Relaxed point defects in AlZnNO (Pca21)

Each is one defect in a periodic cell, named by the atoms that it adds and removes. Nearby atoms may have rearranged, and its site needn't be the most stable one. Unless it was free, the lattice is the bulk crystal's, which may come from another functional.

Al in place of one O atom (Al17N16O15Zn16, charge +4, atomic moments summing to 0.5 μB), relaxed in r2SCAN:
64
Lattice="-5.4769 -6.3115 5.0969 5.4769 -6.3115 5.0969 -5.4769 6.3115 5.0969" pbc="T T T"
O 0.355 -2.286 2.05
O -2.322 2.405 2.209
Al -0.456 -0.745 2.565
Zn 3.133 -4.172 4.224
N -0.471 -0.715 4.425
N -3.246 0.678 4.422
O -3.006 -2.309 4.51
O -0.318 -4.02 4.588
Zn -4.87 -2.192 4.711
Al -2.217 -0.763 5.05
Al 0.48 -5.549 5.114
Zn -2.269 -4.055 5.074
Zn 0.436 -2.293 5.142
Al -4.991 0.77 5.061
Zn -2.36 2.269 5.06
Zn -5.181 4.085 5.121
Al -5.044 -5.497 5.168
N -2.218 -0.75 6.915
N -5.002 0.67 6.92
N -2.186 -6.981 7.014
N 3.299 -6.966 6.964
N -4.925 -5.606 7.019
N 0.573 -5.594 6.967
O -2.352 -4.046 7.111
O 0.407 -8.571 7.181
O 0.317 -2.265 7.172
O -2.386 2.236 7.227
Zn -3.197 -8.56 7.395
Zn 2.435 -8.612 7.547
Al -3.283 0.603 7.543
Al -0.439 -7.016 7.616
Al 2.3 -5.545 7.643
Zn -0.404 -4.049 7.643
Al -3.19 -5.546 7.65
Zn -2.957 -2.331 7.709
Al -0.505 -0.723 7.663
Al -6.011 -0.602 7.731
Zn -5.875 2.286 7.666
Zn -5.772 -4.132 7.898
N -3.346 0.567 9.413
N -0.52 -6.986 9.504
N -3.273 -5.557 9.512
N -6.046 -0.673 9.548
N -0.551 -0.596 9.522
N -8.786 0.709 9.528
O -0.346 -4.008 9.677
O -3.082 -2.288 9.701
O -2.893 -8.668 9.908
O -5.832 -4.019 9.856
O -8.621 -2.258 9.872
O -0.531 -10.134 10.11
Al -2.265 -6.93 10.08
Al -4.977 -5.615 10.212
Zn -2.277 -4.022 10.209
Zn -5.014 -2.212 10.17
Al -2.271 -0.722 10.205
Al -7.773 -0.694 10.253
Al -1.654 -9.061 11.245
N -2.177 -7.244 12.016
N -4.926 -5.666 12.072
O -2.344 -4.115 12.232
Zn -5.837 -4.01 12.352
Al -3.226 -5.587 12.767
Zn -3.405 -8.525 13.049

Al in place of one O atom (Al17N16O15Zn16, charge -2, atomic moments summing to 0.6 μB), loosely relaxed in r2SCAN:
64
Lattice="-5.4769 -6.3115 5.0969 5.4769 -6.3115 5.0969 -5.4769 6.3115 5.0969" pbc="T T T"
O 0.266 -2.224 2.064
Al -0.452 -0.583 2.538
O -2.96 -2.296 4.437
N -0.515 -0.647 4.392
N -3.319 0.594 4.483
O -0.321 -4.042 4.581
Zn 3.308 -4.02 4.743
Zn -2.363 2.268 4.922
Al -4.937 -5.506 5.018
Al 0.51 -5.576 5.093
Zn -2.306 -4.025 5.085
Zn 0.391 -2.261 5.056
Al -2.243 -0.768 5.068
Al -5.034 0.648 5.118
Zn -5 -2.365 5.17
Zn -5.202 4.034 5.18
Al -7.23 -2.971 6.83
N 0.534 -5.677 6.943
N -4.855 -5.52 6.912
N -2.213 -0.668 6.931
O 0.458 -8.556 7.035
N -2.171 -6.992 7.004
N 3.3 -6.842 6.971
N -5.02 0.6 6.983
O -2.208 -4.082 7.111
O 0.169 -2.266 7.105
O -2.462 2.268 7.138
Zn -3.203 -8.574 7.502
Zn 2.378 -8.547 7.528
Zn -5.151 -3.512 7.464
Zn -3.189 -2.281 7.512
Al -0.425 -7.115 7.615
Al -3.142 -5.534 7.641
Al -0.541 -0.702 7.645
Al -3.253 0.716 7.587
Al 2.188 -5.554 7.728
Zn -0.327 -4.092 7.655
O 2.484 -3.805 7.74
Al -5.892 -0.916 7.7
Zn -5.875 2.252 7.66
O -0.177 -10.392 9.302
N -3.264 0.691 9.449
O -3.219 -8.521 9.512
N -0.533 -7.06 9.482
N -3.244 -5.612 9.514
N -5.996 -0.669 9.536
N -0.498 -0.652 9.513
N -8.658 0.658 9.479
O -0.318 -4.076 9.715
O -2.937 -2.238 9.817
Zn -4.988 -2.367 9.878
O -8.662 -2.199 9.924
Al -2.278 -7.104 10.093
Zn -2.306 -4.027 10.146
Al -4.975 -5.601 10.224
O -5.899 -4.086 10.191
Al -2.231 -0.653 10.212
Al -7.687 -0.715 10.263
N -2.222 -7.244 12.037
N -4.833 -5.778 12.068
O -2.33 -4.094 12.202
Zn -5.831 -4.035 12.403
Al -3.136 -5.619 12.719
Zn -3.65 -8.267 13.134

Al in place of one N atom (Al17N15O16Zn16, charge +2), loosely relaxed in r2SCAN:
64
Lattice="-5.4769 -6.3115 5.0969 5.4769 -6.3115 5.0969 -5.4769 6.3115 5.0969" pbc="T T T"
N -1.964 -0.588 1.895
O 0.386 -2.5 2.124
Al -0.377 -1.133 2.925
N -3.248 0.653 4.441
O -3.066 -2.274 4.568
O -0.374 -4.041 4.654
N -0.5 -0.785 4.691
Zn -2.37 2.295 5.013
Al 0.485 -5.568 5.121
Zn 3.256 -4.022 5.149
Zn -5.041 -2.24 5.069
Al -4.995 0.747 5.101
Zn -2.329 -4.027 5.157
Al -2.297 -0.758 5.191
Zn -5.041 4.046 5.171
Zn 0.519 -2.398 5.275
Al -5.764 -5.891 6.322
O 0.486 -8.48 7.033
N -2.185 -7.035 6.967
N 0.576 -5.62 6.977
N -4.931 0.662 6.96
O -5.066 -2.233 7.126
N -2.245 -0.716 7.056
O -2.423 2.257 7.055
O -2.465 -4.135 7.183
O 2.969 -3.935 7.217
O 0.32 -2.305 7.281
Zn 2.377 -8.553 7.63
Al -0.437 -7.024 7.634
Zn -5.964 -3.899 7.556
Al -0.528 -0.801 7.638
Al -5.921 -0.741 7.638
Zn -3.128 -8.618 7.655
Al -3.269 -5.708 7.7
Al 2.293 -5.526 7.689
Zn -0.447 -4.104 7.684
Zn -3.156 -2.345 7.656
Al -3.227 0.751 7.669
Zn -5.908 2.131 7.721
O -0.385 -10.141 9.315
N -8.666 0.739 9.429
N -0.521 -6.975 9.492
N -6.005 -0.671 9.501
N -3.251 0.733 9.544
N -3.299 -5.647 9.574
N -0.468 -0.529 9.64
O -3.085 -8.618 9.699
O -5.827 -4.052 9.716
O -0.337 -4.003 9.707
O -3.039 -2.27 9.716
O -8.603 -2.23 9.725
Zn -2.285 -4.059 10.138
Zn -5.03 -2.243 10.092
Al -2.237 -7.089 10.172
Al -7.736 -0.713 10.195
Al -2.304 -0.715 10.17
Al -5.007 -5.576 10.276
N -2.168 -7.031 12.03
O -2.335 -3.98 12.181
N -4.94 -5.576 12.255
Zn -6.004 -3.788 12.388
Al -3.034 -5.553 12.639
Zn -3.187 -8.507 12.804
Al -4.949 -5.309 14.199

Al in place of one N atom (Al17N15O16Zn16, charge +4), loosely relaxed in r2SCAN:
64
Lattice="-5.4769 -6.3115 5.0969 5.4769 -6.3115 5.0969 -5.4769 6.3115 5.0969" pbc="T T T"
Al -0.225 -0.38 1.456
O 0.222 -2.053 2.177
Al -1.157 -1.678 3.355
O -2.707 -2.178 4.322
N -3.239 0.717 4.431
O -0.314 -3.905 4.511
N -0.499 -0.718 4.747
Zn -4.945 3.953 4.789
Zn -2.305 2.316 5.045
Al 0.483 -5.501 5.072
Zn -2.272 -3.987 5.112
Zn 3.198 -3.997 5.113
Zn -5.14 -2.224 5.105
Al -4.979 0.746 5.069
Zn 0.596 -2.286 5.311
Al -2.289 -0.617 5.284
N 0.573 -5.591 6.943
N -4.908 0.652 6.932
O 0.265 -8.519 7.012
N 3.396 -7.008 7.009
N -2.286 -6.937 6.951
O 3.228 -4.063 7.147
O -2.388 -3.994 7.132
O -5.105 -2.349 7.107
N -2.234 -0.68 7.117
O -2.484 2.338 7.1
O 0.431 -2.285 7.337
Zn 2.116 -8.614 7.363
Al -0.502 -6.983 7.593
Zn -5.749 -4.225 7.59
Zn -0.414 -4.067 7.634
Al -5.915 -0.764 7.623
Al -0.485 -0.783 7.625
Zn -5.823 2.193 7.554
Zn -3.191 -8.526 7.677
Al -3.177 -5.507 7.703
Al 2.31 -5.54 7.667
Zn -3.198 -2.278 7.687
Al -3.228 0.793 7.69
N -8.628 0.778 9.45
N -0.502 -6.97 9.457
N -5.991 -0.622 9.482
N -3.246 0.76 9.545
O -0.36 -10.223 9.559
N -3.278 -5.591 9.553
O -3.057 -8.568 9.689
O -5.808 -4.066 9.69
O -0.356 -4.029 9.687
O -3.108 -2.253 9.736
O -8.514 -2.226 9.665
N -0.457 -0.616 9.718
Zn -2.295 -4.006 10.145
Zn -5.129 -2.256 10.051
Al -2.226 -7.031 10.159
Al -7.717 -0.677 10.173
Al -2.34 -0.706 10.158
Al -4.979 -5.55 10.289
N -2.156 -6.995 12.012
O -2.296 -3.945 12.191
N -4.937 -5.55 12.316
Zn -6.061 -3.88 12.563
Zn -2.987 -8.601 12.723
Al -3.039 -5.528 12.674
Al -4.932 -5.381 14.415

Al in place of one N atom (Al17N15O16Zn16, charge +6), loosely relaxed in r2SCAN:
64
Lattice="-5.4769 -6.3115 5.0969 5.4769 -6.3115 5.0969 -5.4769 6.3115 5.0969" pbc="T T T"
O 0.526 -1.869 1.968
Al -0.723 -1.005 2.843
N -3.302 0.694 4.419
O -0.366 -4.05 4.571
O -3.11 -2.278 4.602
N -0.552 -0.706 4.604
Al 0.578 -5.566 5.056
Zn -2.358 -4.016 5.1
Zn 3.187 -4.036 5.145
Zn -5.066 -2.265 5.064
Zn 0.416 -2.339 5.15
Al -5.041 0.679 5.056
Zn -2.472 2.287 5.134
Al -2.356 -0.729 5.175
N -2.372 -6.994 6.876
N 0.536 -5.67 6.913
N -4.92 0.712 6.92
N 3.276 -6.989 7.014
N -2.237 -0.688 7.023
O 0.378 -8.56 7.067
O -2.417 -4.022 7.131
O -5.078 -2.322 7.103
O -2.457 2.321 7.121
O 3.099 -4.033 7.188
O 0.351 -2.315 7.263
Zn -0.439 -4.129 7.429
Al -0.443 -7.077 7.613
Al -0.526 -0.784 7.564
Al -5.852 -0.743 7.587
Zn 2.26 -8.579 7.683
Al 2.243 -5.571 7.667
Zn -3.157 -2.269 7.692
Al -3.211 0.759 7.668
Zn -5.876 2.195 7.656
Zn -3.082 -8.627 7.854
Al -2.794 -5.524 7.911
Zn -6.122 -3.687 7.909
N -5.826 -0.718 9.441
N -0.605 -7.039 9.46
Zn 0.108 -2.568 9.501
N -3.166 0.706 9.528
O -0.415 -10.248 9.583
N -3.327 -5.638 9.624
O -0.544 -4.246 9.55
N -0.354 -0.706 9.641
N -8.763 0.602 9.613
O -2.966 -2.266 9.717
O -3.138 -8.602 9.801
O -5.871 -4.025 9.801
O -8.676 -2.142 9.791
Al -7.469 -0.711 10.076
Zn -4.9 -2.267 10.174
Al -2.2 -0.707 10.249
Al -2.268 -7.097 10.265
Al -5.044 -5.553 10.308
Zn -2.389 -4.028 10.315
Al -9.654 -0.926 10.828
N -2.156 -7.028 12.12
N -4.947 -5.565 12.309
O -2.336 -4.009 12.326
Zn -6.044 -3.858 12.536
Zn -3.149 -8.582 12.7
Al -3.081 -5.584 12.736
Al -5.054 -5.384 14.322

Al in place of one N atom (Al17N15O16Zn16, charge -2), loosely relaxed in r2SCAN:
64
Lattice="-5.4769 -6.3115 5.0969 5.4769 -6.3115 5.0969 -5.4769 6.3115 5.0969" pbc="T T T"
O 0.351 -2.275 2.055
Al -0.464 -0.694 2.53
N -0.529 -0.723 4.42
N -3.272 0.63 4.393
O -0.415 -4.063 4.625
O -3.081 -2.325 4.559
Zn 0.421 -2.326 5.035
Al 0.465 -5.564 5.12
Zn 3.256 -4.083 5.134
Al -2.278 -0.797 5.067
Al -4.991 0.674 5.115
Zn -2.462 2.232 5.122
Zn -5.075 4.084 5.13
Zn -5.08 -2.509 5.192
Zn -2.582 -4.128 5.299
Al -4.95 -4.916 6.819
N 3.276 -7.05 6.935
N -2.275 -0.724 6.922
N -2.124 -7.048 6.987
N 0.562 -5.71 6.968
N -4.967 0.758 6.976
O 0.455 -8.581 7.087
O 2.776 -3.964 7.128
O 0.387 -2.271 7.05
O -2.503 2.266 7.102
O -5.098 -2.082 7.227
O -2.006 -4.019 7.313
Al -0.527 -0.806 7.498
Al 2.282 -5.619 7.621
Zn -3.177 -2.407 7.605
Al -3.24 0.714 7.649
Zn -3.161 -8.572 7.656
Zn 2.358 -8.623 7.654
Al -0.397 -7.127 7.672
Zn -0.129 -4.043 7.687
Al -5.955 -0.634 7.679
Zn -5.917 2.302 7.703
Al -2.919 -5.534 7.778
Zn -6.299 -3.681 8.028
O -0.49 -10.33 9.212
N -0.585 -0.799 9.343
N -8.723 0.607 9.352
N -0.467 -7.103 9.541
N -6.027 -0.663 9.535
N -3.279 0.674 9.517
N -3.157 -5.653 9.623
Al 0.39 -11.872 9.675
O -3.087 -8.623 9.68
O -0.257 -4.053 9.725
O -8.585 -2.277 9.711
O -3.078 -2.296 9.681
Al -4.974 -5.582 10.105
O -5.912 -3.976 10.073
Al -2.199 -7.135 10.206
Zn -2.23 -4.011 10.162
Zn -4.996 -2.196 10.172
Al -2.252 -0.752 10.163
Al -7.756 -0.73 10.207
N -2.165 -7.031 12.044
N -4.93 -5.704 12.011
O -2.357 -4.043 12.187
Zn -5.944 -4.024 12.354
Al -3.178 -5.593 12.613
Zn -3.221 -8.482 12.758

Al in place of one N atom (Al17N15O16Zn16, charge -4), loosely relaxed in r2SCAN:
64
Lattice="-5.4769 -6.3115 5.0969 5.4769 -6.3115 5.0969 -5.4769 6.3115 5.0969" pbc="T T T"
O 0.271 -2.282 2.112
Al -0.469 -0.665 2.538
N -0.498 -0.721 4.431
N -3.27 0.637 4.362
O -3.05 -2.306 4.548
O -0.389 -4.041 4.66
Zn 3.202 -4.084 4.911
Zn -2.412 2.387 4.877
Al -2.253 -0.765 5.048
Al 0.472 -5.559 5.136
Zn 0.477 -2.312 5.097
Al -4.982 0.666 5.099
Zn -5.065 -2.545 5.218
Zn -5.218 4.079 5.176
Zn -2.593 -4.096 5.321
O 2.535 -4.084 6.699
N 3.273 -7.053 6.92
Al -5.018 -4.825 6.909
N -2.221 -0.73 6.899
N -2.113 -6.999 7.034
N 0.528 -5.757 6.98
N -4.981 0.753 6.955
O -2.492 2.247 7.004
O 0.458 -8.582 7.107
O 0.474 -2.276 7.125
O -4.999 -2.036 7.223
O -1.993 -4.006 7.31
Zn -3.198 -8.573 7.499
Al -0.48 -0.827 7.535
Zn 2.355 -8.623 7.645
Al 2.276 -5.6 7.563
Zn -3.128 -2.385 7.626
Al -3.233 0.704 7.57
Al -0.404 -7.149 7.701
Zn -0.096 -4.05 7.661
Al -5.959 -0.661 7.687
Zn -5.913 2.276 7.743
Al -2.945 -5.512 7.781
Zn -6.421 -3.559 8.121
O -0.483 -10.354 9.174
N -0.62 -0.759 9.367
N -3.324 0.615 9.422
N -8.716 0.655 9.385
N -6.05 -0.625 9.55
O -3.091 -8.587 9.566
N -0.446 -7.14 9.564
N -3.123 -5.672 9.622
O -0.292 -4.078 9.715
O -3.077 -2.306 9.699
Al 0.397 -11.862 9.766
O -8.804 -2.12 10.07
Al -2.285 -0.741 10.15
Al -2.187 -7.159 10.203
Al -4.912 -5.62 10.154
O -5.693 -4.024 10.22
Zn -2.253 -4.03 10.194
Zn -5.045 -2.196 10.154
Al -7.779 -0.688 10.261
N -2.163 -7.048 12.036
N -4.883 -5.772 12.046
O -2.36 -4.064 12.212
Zn -5.927 -4.074 12.304
Al -3.165 -5.638 12.65
Zn -2.989 -8.685 12.877

Al in place of one N atom (Al17N15O16Zn16, charge +3, atomic moments summing to 0.5 μB), loosely relaxed in r2SCAN:
64
Lattice="-5.4769 -6.3115 5.0969 5.4769 -6.3115 5.0969 -5.4769 6.3115 5.0969" pbc="T T T"
Al -0.363 0.398 1.194
N -1.987 -0.592 1.875
O 0.376 -2.429 2.105
Al -0.505 -1.174 2.946
N -3.247 0.67 4.433
O -0.357 -4.028 4.623
O -3.067 -2.258 4.555
N -0.51 -0.772 4.689
Al 0.476 -5.567 5.107
Zn -2.306 -4.005 5.131
Zn 3.186 -4.003 5.104
Zn -5.044 -2.238 5.069
Al -4.998 0.743 5.091
Zn -2.382 2.3 5.05
Zn -5.03 4.037 5.141
Al -2.311 -0.742 5.201
Zn 0.512 -2.386 5.268
N -2.218 -6.999 6.957
N 0.575 -5.612 6.967
N -4.926 0.649 6.951
O 0.442 -8.501 7.07
O -5.085 -2.286 7.118
N -2.238 -0.709 7.06
O -2.428 2.277 7.088
O -2.429 -4.081 7.162
O 3.079 -3.983 7.173
O 0.357 -2.298 7.278
Zn 2.333 -8.578 7.627
Al -0.455 -7.012 7.627
Al -5.916 -0.762 7.633
Al -0.517 -0.804 7.63
Zn -3.141 -8.587 7.65
Al -3.201 -5.62 7.701
Al 2.286 -5.521 7.682
Zn -0.426 -4.085 7.678
Zn -5.903 -3.948 7.707
Zn -3.174 -2.321 7.652
Al -3.229 0.754 7.668
Zn -5.874 2.148 7.688
N -8.631 0.747 9.417
O -0.369 -10.234 9.474
N -0.524 -6.982 9.482
N -5.997 -0.684 9.499
N -3.258 0.724 9.539
N -3.304 -5.636 9.558
N -0.474 -0.532 9.65
O -3.097 -8.599 9.683
O -0.337 -4.004 9.701
O -3.063 -2.285 9.708
O -8.593 -2.234 9.706
O -5.832 -4.053 9.752
Zn -2.279 -4.053 10.14
Zn -5.04 -2.245 10.13
Al -2.329 -0.738 10.141
Al -2.239 -7.081 10.164
Al -7.731 -0.712 10.179
Al -5.003 -5.575 10.289
N -2.16 -7.038 12.017
O -2.317 -3.971 12.174
N -4.929 -5.572 12.263
Zn -6.018 -3.817 12.472
Al -3.005 -5.553 12.633
Zn -3.138 -8.544 12.78
Al -4.907 -5.355 14.197

Al in place of one N atom (Al17N15O16Zn16, charge +5, atomic moments summing to 0.4 μB), loosely relaxed in r2SCAN:
64
Lattice="-5.4769 -6.3115 5.0969 5.4769 -6.3115 5.0969 -5.4769 6.3115 5.0969" pbc="T T T"
Al -0.258 -0.555 1.375
O 0.232 -2.087 2.216
Al -1.14 -1.684 3.391
O -2.701 -2.171 4.32
N -3.24 0.719 4.421
O -0.322 -3.892 4.51
Zn -4.932 3.921 4.652
N -0.495 -0.711 4.775
Al 0.478 -5.493 5.061
Zn -2.278 -3.985 5.1
Zn 3.195 -4.004 5.089
Zn -5.16 -2.236 5.091
Al -4.983 0.745 5.057
Zn -2.349 2.313 5.089
Zn 0.61 -2.292 5.306
Al -2.301 -0.61 5.286
N -2.264 -6.964 6.943
N 0.579 -5.607 6.928
N -4.905 0.664 6.916
O 0.285 -8.536 7.03
N 3.415 -7.01 7.007
O 3.193 -4.057 7.127
O -2.383 -3.991 7.12
O -5.093 -2.32 7.098
N -2.245 -0.677 7.116
O -2.477 2.339 7.113
O 0.431 -2.286 7.339
Zn 2.131 -8.624 7.399
Zn -5.82 2.194 7.548
Al -0.475 -7.001 7.593
Zn -0.394 -4.08 7.608
Al -0.49 -0.778 7.57
Al -5.908 -0.734 7.619
Zn -3.184 -8.534 7.688
Al 2.308 -5.55 7.659
Al -3.019 -5.52 7.744
Zn -3.185 -2.28 7.69
Al -3.235 0.797 7.687
Zn -5.934 -3.952 7.765
N -0.504 -6.975 9.452
N -5.99 -0.62 9.476
N -8.638 0.771 9.467
N -3.255 0.761 9.537
O -0.355 -10.255 9.598
N -3.283 -5.585 9.553
O -8.502 -2.231 9.646
O -3.05 -8.567 9.694
O -5.818 -4.05 9.733
O -0.371 -4.043 9.658
O -3.117 -2.258 9.73
N -0.464 -0.643 9.691
Zn -5.112 -2.223 10.095
Al -2.363 -0.706 10.139
Al -2.22 -7.036 10.164
Zn -2.293 -3.994 10.162
Al -7.712 -0.684 10.164
Al -4.978 -5.544 10.304
N -2.152 -6.982 12.012
O -2.293 -3.948 12.193
N -4.93 -5.543 12.32
Zn -6.062 -3.881 12.579
Zn -3.001 -8.576 12.705
Al -3.031 -5.523 12.686
Al -4.938 -5.404 14.388

Al in place of one N atom (Al17N15O16Zn16, charge -1, atomic moments summing to 0.5 μB), loosely relaxed in r2SCAN:
64
Lattice="-5.4769 -6.3115 5.0969 5.4769 -6.3115 5.0969 -5.4769 6.3115 5.0969" pbc="T T T"
O 0.359 -2.312 2.063
Al -0.482 -0.814 2.642
N -3.274 0.634 4.398
N -0.536 -0.757 4.496
O -0.374 -4.068 4.609
O -3.092 -2.333 4.593
Al 0.489 -5.582 5.111
Zn 3.269 -4.074 5.131
Zn -5.094 -2.424 5.132
Zn 0.454 -2.339 5.085
Al -2.294 -0.791 5.102
Al -4.997 0.698 5.102
Zn -2.471 2.239 5.129
Zn -5.068 4.085 5.127
Zn -2.379 -4.106 5.159
Al -5.114 -5.028 6.81
N -2.26 -0.707 6.949
N -2.134 -7.066 6.962
N 3.294 -7.032 6.963
N 0.541 -5.681 6.964
N -4.952 0.734 6.964
O 0.469 -8.553 7.089
O 2.782 -3.954 7.124
O 0.331 -2.302 7.092
O -2.487 2.264 7.107
O -2.209 -4.064 7.207
O -5.052 -2.123 7.153
Al -0.519 -0.796 7.535
Al 2.268 -5.596 7.627
Zn -3.153 -2.347 7.632
Al -5.927 -0.676 7.647
Zn -3.152 -8.592 7.658
Zn 2.356 -8.616 7.662
Al -0.409 -7.106 7.657
Zn -0.283 -4.067 7.664
Al -3.23 0.723 7.662
Zn -5.897 2.267 7.677
Al -3.007 -5.627 7.758
Zn -6.318 -3.652 8.068
O -0.454 -10.259 9.215
N -0.544 -0.753 9.384
N -8.668 0.653 9.368
N -0.491 -7.057 9.52
N -5.999 -0.687 9.509
N -3.255 0.678 9.529
Al 0.443 -11.803 9.611
N -3.193 -5.648 9.606
O -3.082 -8.62 9.683
O -0.291 -4.039 9.701
O -8.584 -2.273 9.695
O -3.047 -2.289 9.684
O -5.903 -3.979 10.103
Al -2.211 -7.12 10.2
Al -4.991 -5.592 10.152
Zn -2.25 -4.026 10.167
Zn -4.97 -2.202 10.181
Al -7.734 -0.74 10.184
Al -2.22 -0.738 10.182
N -2.159 -7.043 12.042
N -4.912 -5.696 12.062
O -2.345 -4.034 12.189
Zn -5.934 -3.996 12.35
Al -3.145 -5.592 12.622
Zn -3.252 -8.488 12.743

Al in place of one N atom (Al17N15O16Zn16, charge -3, atomic moments summing to 0.6 μB), loosely relaxed in r2SCAN:
64
Lattice="-5.4769 -6.3115 5.0969 5.4769 -6.3115 5.0969 -5.4769 6.3115 5.0969" pbc="T T T"
O 0.319 -2.274 2.076
Al -0.472 -0.687 2.539
N -0.514 -0.73 4.428
N -3.266 0.641 4.371
O -0.396 -4.052 4.638
O -3.063 -2.315 4.559
Zn 3.226 -4.091 5.025
Zn -2.387 2.29 5.008
Al 0.467 -5.567 5.122
Zn 0.447 -2.32 5.077
Al -2.263 -0.777 5.063
Al -4.985 0.679 5.1
Zn -5.131 4.082 5.147
Zn -5.069 -2.508 5.181
Zn -2.574 -4.113 5.302
N 3.268 -7.063 6.933
Al -5.035 -4.846 6.911
O 2.601 -4.04 6.871
N -2.233 -0.716 6.916
N -2.147 -7.026 6.995
N 0.526 -5.745 6.967
N -4.972 0.764 6.959
O 0.446 -8.582 7.1
O 0.431 -2.276 7.098
O -2.497 2.261 7.05
O -4.995 -2.027 7.166
O -2.009 -4.019 7.295
Al -0.493 -0.815 7.535
Zn -3.177 -8.581 7.601
Al 2.264 -5.621 7.584
Zn -3.131 -2.389 7.619
Al -3.235 0.712 7.607
Zn 2.345 -8.629 7.654
Al -0.423 -7.14 7.676
Zn -0.119 -4.053 7.666
Al -5.94 -0.653 7.671
Zn -5.912 2.293 7.719
Al -2.963 -5.517 7.769
Zn -6.39 -3.516 8.088
O -0.484 -10.335 9.2
N -0.598 -0.768 9.374
N -8.725 0.633 9.387
N -0.462 -7.109 9.54
N -6.032 -0.651 9.533
N -3.302 0.64 9.466
O -3.087 -8.604 9.629
N -3.14 -5.665 9.616
O -0.281 -4.061 9.713
O -3.076 -2.305 9.692
Al 0.392 -11.853 9.764
O -8.697 -2.212 9.818
Al -4.936 -5.618 10.147
Al -2.192 -7.141 10.205
O -5.788 -4.028 10.207
Zn -2.244 -4.027 10.184
Zn -5.023 -2.213 10.163
Al -7.766 -0.72 10.218
Al -2.27 -0.749 10.162
N -2.154 -7.037 12.041
N -4.888 -5.757 12.043
O -2.36 -4.057 12.209
Zn -5.92 -4.067 12.338
Al -3.165 -5.621 12.649
Zn -3.099 -8.593 12.806
